Relaxed point defects in SrIrO3 (Pnma)

Each is one defect in a periodic cell, named by the atoms that it adds and removes. Nearby atoms may have rearranged, and its site needn't be the most stable one. Unless it was free, the lattice is the bulk crystal's, which may come from another functional.

One O vacancy (Ir16O47Sr16), relaxed in PBEsol:
79
Lattice="0 0 11.0379 -5.6048 7.823 5.5189 0 -15.6461 -22.0757" pbc="T T T"
O -1.588 -11.469 -17.701
O -0.001 -13.676 -16.987
Sr -3.033 -9.804 -16.625
O -1.198 -12.04 -14.874
O -2.703 -9.762 -14.243
Ir -2.81 -11.72 -13.795
Sr -0.232 -9.789 -13.775
O -4.436 -8.156 -12.659
O -1.628 -11.398 -12.178
O -1.635 -8.148 -12.173
O -0.117 -13.687 -11.463
Sr -3.027 -9.78 -11.066
Ir -5.588 -7.817 -11.035
O -3.956 -7.516 -9.88
O -1.125 -12.035 -9.38
O -1.151 -7.515 -9.41
O -2.614 -9.781 -8.702
Ir -2.785 -11.73 -8.271
Ir -2.786 -7.83 -8.268
Sr -5.375 -5.859 -8.324
Ir -2.799 -3.919 -8.273
Sr -0.183 -9.836 -8.203
O -2.937 -5.873 -7.831
O -4.428 -8.165 -7.141
O -4.437 -3.592 -7.131
O -1.624 -8.155 -6.657
O -1.643 -3.592 -6.654
O -0.144 -5.87 -5.952
Ir -5.594 -7.828 -5.533
Ir -5.599 -3.906 -5.505
Sr -3.021 -1.946 -5.542
Sr -2.572 -5.841 -5.44
O -5.463 -1.951 -5.063
O -3.964 -7.506 -4.381
O -3.989 -4.193 -4.335
O -1.15 -7.513 -3.889
O -1.114 -4.199 -3.929
O -2.746 -1.968 -3.123
Ir -2.797 -7.814 -2.751
Sr -5.402 -5.941 -2.823
Ir -2.809 0.003 -2.763
Ir -2.894 -3.907 -2.68
Sr -0.27 -1.976 -2.708
O -2.974 -5.854 -2.323
O -4.432 -0.33 -1.613
O -1.626 -0.31 -1.156
O -1.709 -3.63 -1.092
O -0.152 -5.871 -0.441
Ir -5.517 -3.903 -0.067
Ir -0.015 -3.917 -0.007
Sr -2.982 -1.906 0.011
Ir -5.596 0 -0.001
Sr -2.581 -5.874 0.053
O -5.465 -1.962 0.369
O -3.924 -4.161 1.105
O -3.961 0.322 1.147
O -1.144 -4.218 1.645
O -1.18 0.285 1.6
O -2.664 -1.955 2.365
Sr -5.361 1.972 2.705
Sr -0.22 -1.975 2.807
Ir -2.805 0.003 2.776
O -2.919 1.959 3.205
O -4.442 -0.319 3.907
O -4.448 4.226 3.892
O -1.627 -0.3 4.389
Ir -5.601 0.002 5.521
Sr -2.512 1.977 5.589
O -5.487 5.863 5.946
O -3.975 3.59 6.65
O -3.959 0.336 6.651
O -1.157 0.306 7.143
Sr -5.36 1.948 8.231
O -2.912 1.96 8.715
O -4.414 4.186 9.447
Ir -5.603 3.916 11.032
Sr -2.558 1.963 11.088
O -5.483 5.877 11.477
O -3.948 3.61 12.173
